Relaxed structures from a DFT study of these cases:
- interstitial C in Ni3Si (Pm-3m)
- a neutral Ni vacancy in Ni3Si (Pm-3m)
- C trapped at a vacancy of Ni in Ni3Si (Pm-3m)
- a neutral Si vacancy in Ni3Si (Pm-3m)
- C trapped at a vacancy of Si in Ni3Si (Pm-3m)
- C migration by the interstitial mechanism in Ni3Si (Pm-3m)

They can include metastable forms, forms that only their symmetry keeps from distorting, and reference structures, such as a clean host or a free molecule. Many lattices were held, and may come from another functional. Learned potentials proposed many of the starting structures, and made any amorphous part.

A supercell (1 C, 81 Ni and 27 Si atoms), relaxed in r2SCAN:
109
Lattice="10.3966 0 0 0 10.3966 0 0 0 10.3966" pbc="T T T"
C 1.733 1.733 1.734
Ni 3.537 1.733 1.732
Ni 6.93 1.732 1.733
Ni 10.325 1.734 1.736
Ni 1.731 3.538 1.732
Ni 5.204 3.475 1.733
Ni 8.657 3.475 1.733
Ni 3.474 5.204 1.733
Ni 6.93 5.201 1.733
Ni 10.387 5.205 1.733
Ni 1.733 6.93 1.734
Ni 5.201 6.93 1.732
Ni 8.659 6.93 1.733
Ni 3.474 8.658 1.733
Ni 6.93 8.661 1.733
Ni 10.387 8.657 1.733
Ni 1.73 10.325 1.731
Ni 5.204 10.387 1.733
Ni 8.659 10.388 1.733
Ni 1.732 1.73 3.539
Ni 5.203 1.732 3.476
Ni 8.656 1.732 3.476
Si 3.527 3.528 3.528
Si 6.93 3.469 3.469
Si 10.333 3.528 3.529
Ni 1.732 5.204 3.476
Ni 5.209 5.209 3.471
Ni 8.651 5.209 3.471
Si 3.468 6.931 3.469
Si 6.931 6.931 3.468
Si 10.393 6.931 3.469
Ni 1.732 8.659 3.476
Ni 5.209 8.652 3.471
Ni 8.652 8.652 3.471
Si 3.527 10.334 3.528
Si 10.334 10.334 3.528
Si 6.931 10.393 3.469
Ni 3.475 1.732 5.205
Ni 6.93 1.732 5.202
Ni 10.387 1.732 5.205
Ni 1.732 3.475 5.204
Ni 5.209 3.47 5.21
Ni 8.651 3.47 5.21
Ni 3.47 5.209 5.21
Ni 6.93 5.202 5.203
Ni 10.392 5.209 5.21
Ni 1.732 6.93 5.202
Ni 5.202 6.93 5.203
Ni 8.66 6.93 5.203
Ni 3.47 8.652 5.21
Ni 6.93 8.66 5.203
Ni 10.392 8.652 5.21
Ni 1.732 10.387 5.206
Ni 5.209 10.392 5.21
Ni 8.652 10.392 5.21
Ni 1.732 1.733 6.931
Ni 5.201 1.732 6.931
Ni 8.66 1.732 6.931
Si 3.468 3.469 6.932
Si 6.931 3.467 6.932
Si 10.393 3.468 6.932
Ni 1.732 5.201 6.931
Ni 5.202 5.202 6.931
Ni 8.66 5.202 6.931
Si 3.467 6.931 6.932
Si 6.931 6.931 6.932
Si 10.394 6.931 6.932
Ni 1.732 8.66 6.931
Ni 5.202 8.66 6.931
Ni 8.66 8.66 6.931
Si 3.468 10.393 6.932
Si 6.931 10.394 6.932
Si 10.393 10.393 6.932
Ni 3.475 1.732 8.659
Ni 6.93 1.732 8.662
Ni 10.387 1.732 8.658
Ni 1.732 3.475 8.659
Ni 5.209 3.47 8.652
Ni 8.652 3.47 8.653
Ni 3.47 5.209 8.652
Ni 6.93 5.202 8.661
Ni 10.392 5.209 8.653
Ni 1.732 6.93 8.661
Ni 5.202 6.93 8.661
Ni 8.66 6.93 8.661
Ni 3.47 8.652 8.653
Ni 6.93 8.66 8.661
Ni 10.392 8.652 8.653
Ni 1.732 10.387 8.659
Ni 5.209 10.393 8.653
Ni 8.652 10.393 8.653
Ni 1.731 1.732 10.326
Si 3.527 3.527 10.335
Si 10.334 3.527 10.335
Si 3.527 10.334 10.335
Si 10.334 10.334 10.335
Ni 5.204 1.732 10.388
Ni 8.659 1.732 10.389
Si 6.931 3.468 10.394
Ni 1.732 5.205 10.388
Ni 5.209 5.209 10.393
Ni 8.652 5.209 10.393
Si 3.468 6.931 10.394
Si 6.931 6.931 10.395
Si 10.393 6.931 10.394
Ni 1.732 8.657 10.388
Ni 5.209 8.653 10.393
Ni 8.652 8.652 10.394
Si 6.931 10.393 10.394

A supercell (1 C, 80 Ni and 27 Si atoms), relaxed in r2SCAN:
108
Lattice="10.3966 0 0 0 10.3966 0 0 0 10.3966" pbc="T T T"
C 1.731 1.73 1.564
Ni 3.511 1.732 1.673
Ni 6.93 1.732 1.744
Ni 10.346 1.731 1.666
Ni 1.73 3.511 1.668
Ni 5.197 3.468 1.734
Ni 8.664 3.469 1.734
Ni 3.468 5.196 1.734
Ni 6.93 5.197 1.73
Ni 10.393 5.198 1.734
Ni 1.732 6.93 1.746
Ni 5.197 6.93 1.73
Ni 8.665 6.93 1.73
Ni 3.469 8.664 1.734
Ni 6.93 8.665 1.73
Ni 10.393 8.664 1.734
Ni 1.73 10.346 1.664
Ni 5.197 10.393 1.734
Ni 8.664 10.393 1.734
Ni 1.729 1.728 3.448
Si 6.931 0 3.471
Ni 5.191 1.732 3.471
Ni 8.673 1.732 3.47
Si 3.515 3.515 3.517
Si 6.931 3.464 3.471
Si 10.346 3.515 3.517
Ni 1.732 5.189 3.47
Ni 5.205 5.205 3.47
Ni 8.656 5.205 3.47
Si 0 6.931 3.471
Si 3.464 6.931 3.471
Si 6.931 6.931 3.466
Ni 1.732 8.674 3.47
Ni 5.205 8.655 3.47
Ni 8.655 8.655 3.47
Si 3.516 10.346 3.517
Si 10.345 10.345 3.517
Ni 1.731 0.007 5.194
Ni 5.203 0 5.21
Ni 8.659 0 5.21
Ni 0.007 1.731 5.193
Ni 3.456 1.731 5.191
Ni 6.93 1.732 5.204
Ni 1.731 3.455 5.192
Ni 5.202 3.465 5.21
Ni 8.659 3.465 5.21
Ni 0 5.203 5.21
Ni 3.465 5.203 5.21
Ni 6.93 5.199 5.201
Ni 1.732 6.93 5.203
Ni 5.199 6.93 5.2
Ni 8.663 6.93 5.2
Ni 0 8.659 5.21
Ni 3.465 8.659 5.209
Ni 6.93 8.663 5.2
Si 0.008 0.008 6.945
Si 3.455 0.008 6.944
Si 6.931 0.001 6.928
Ni 5.176 1.732 6.932
Ni 8.684 1.732 6.933
Si 0.009 3.455 6.944
Si 3.455 3.455 6.944
Si 6.931 3.464 6.928
Ni 1.732 5.176 6.932
Ni 5.201 5.201 6.93
Ni 8.661 5.201 6.93
Si 0 6.931 6.928
Si 3.464 6.931 6.928
Si 6.931 6.931 6.932
Ni 1.732 8.684 6.933
Ni 5.201 8.661 6.93
Ni 8.661 8.661 6.93
Ni 1.73 1.73 6.972
Ni 5.203 -0.001 8.649
Ni 6.929 1.732 8.639
Ni 5.202 3.466 8.648
Ni 8.657 3.466 8.648
Ni -0.001 5.203 8.648
Ni 3.466 5.203 8.648
Ni 1.732 6.929 8.638
Ni 3.466 8.657 8.648
Ni 10.395 8.657 8.648
Ni 8.657 10.395 8.648
Ni 1.731 0.019 8.739
Ni 0.019 1.731 8.739
Ni 3.442 1.731 8.737
Ni 1.731 3.442 8.738
Ni 6.93 5.199 8.664
Ni 5.199 6.93 8.664
Ni 8.662 6.93 8.663
Ni 6.93 8.663 8.663
Si 3.52 3.52 10.338
Si 10.34 3.52 10.337
Si 3.52 10.34 10.338
Si 10.34 10.34 10.337
Ni 5.219 1.732 10.386
Ni 8.635 1.732 10.385
Si 6.93 3.466 10.391
Ni 1.732 5.221 10.385
Ni 5.203 5.203 10.393
Ni 8.658 5.203 10.393
Si 3.466 6.93 10.391
Si 6.931 6.931 10.395
Si 10.394 6.93 10.391
Ni 1.732 8.634 10.385
Ni 5.203 8.658 10.393
Ni 8.658 8.658 10.393
Si 6.93 10.395 10.391

A supercell (1 C, 81 Ni and 26 Si atoms), relaxed in r2SCAN:
108
Lattice="10.3966 0 0 0 10.3966 0 0 0 10.3966" pbc="T T T"
Ni 1.733 1.734 0.027
Ni 5.198 1.73 -0.001
Ni 8.662 1.732 0.028
Si -0.001 3.452 0.026
Si 3.454 3.453 -0.001
Si 6.942 3.453 -0.001
Ni 1.73 5.197 -0.001
Ni 8.666 5.197 -0.001
Si 0 6.942 0.026
Si 3.454 6.941 -0.001
Si 6.942 6.941 -0.001
Ni 1.734 8.66 0.027
Ni 5.198 8.665 -0.001
Ni 8.662 8.662 0.028
Si 3.452 10.395 0.026
Si 6.943 10.395 0.026
Ni 3.471 1.736 1.736
Ni 6.925 1.736 1.736
Ni 1.737 3.47 1.737
Ni 5.198 3.468 1.73
Ni 8.659 3.47 1.736
Ni -0.001 5.197 1.736
Ni 3.468 5.197 1.729
Ni 6.927 5.197 1.729
Ni 1.737 6.924 1.736
Ni 5.198 6.927 1.729
Ni 8.659 6.924 1.736
Ni 3.471 8.658 1.736
Ni 6.925 8.658 1.736
Ni 5.198 10.395 1.736
Ni 8.649 -0.001 1.77
Ni 0 1.745 1.77
Ni -0.001 8.649 1.769
Ni 1.746 10.395 1.769
Si -0.001 10.395 3.416
Ni 5.198 1.731 3.473
Ni 1.752 1.751 3.471
Ni 8.643 1.752 3.471
Si -0.001 3.463 3.457
Si 3.472 3.471 3.467
Si 6.924 3.471 3.466
Ni 1.732 5.197 3.473
Ni 5.198 5.198 3.468
Ni 8.664 5.198 3.473
Si -0.001 6.931 3.457
Si 3.472 6.923 3.466
Si 6.924 6.923 3.466
Ni 1.752 8.643 3.471
Ni 8.643 8.642 3.471
Ni 5.198 8.663 3.473
Si 3.464 10.395 3.457
Si 6.931 10.395 3.457
Ni -0.001 1.74 5.17
Ni 3.467 1.733 5.208
Ni 6.928 1.733 5.208
Ni 1.734 3.466 5.208
Ni 5.198 3.466 5.204
Ni 8.662 3.467 5.208
Ni -0.001 5.197 5.2
Ni 3.467 5.197 5.204
Ni 6.929 5.197 5.204
Ni 1.733 6.928 5.208
Ni 5.198 6.928 5.204
Ni 8.662 6.928 5.209
Ni -0.001 8.655 5.17
Ni 3.467 8.661 5.208
Ni 6.928 8.661 5.208
Ni 1.74 10.395 5.17
Ni 5.197 10.395 5.2
Ni 8.655 10.395 5.17
Si -0.001 10.395 6.807
Ni 1.715 1.714 6.928
Ni 5.198 1.733 6.937
Ni 8.68 1.715 6.928
Si -0.001 3.48 6.918
Si 3.464 3.464 6.938
Si 6.931 3.464 6.938
Ni 1.734 5.197 6.937
Ni 5.198 5.197 6.939
Ni 8.662 5.197 6.937
Si -0.001 6.915 6.918
Si 3.464 6.931 6.938
Si 6.931 6.931 6.938
Ni 1.715 8.68 6.928
Ni 5.198 8.661 6.937
Ni 8.68 8.679 6.928
Si 3.48 10.395 6.918
Si 6.915 10.395 6.918
Ni 5.198 -0.001 8.671
Ni -0.001 1.73 8.692
Ni 3.459 1.721 8.661
Ni 6.936 1.722 8.661
Ni 1.722 3.459 8.661
Ni 5.197 3.461 8.67
Ni 8.674 3.459 8.661
Ni 0 5.198 8.671
Ni 3.462 5.197 8.67
Ni 6.933 5.197 8.671
Ni 1.723 6.935 8.661
Ni 5.197 6.933 8.671
Ni 8.674 6.936 8.662
Ni 0 8.664 8.693
Ni 3.459 8.673 8.661
Ni 6.936 8.672 8.662
Ni 1.73 10.395 8.693
Ni 8.664 10.395 8.692
C -0.001 -0.001 9.353
Ni 5.198 5.197 10.395
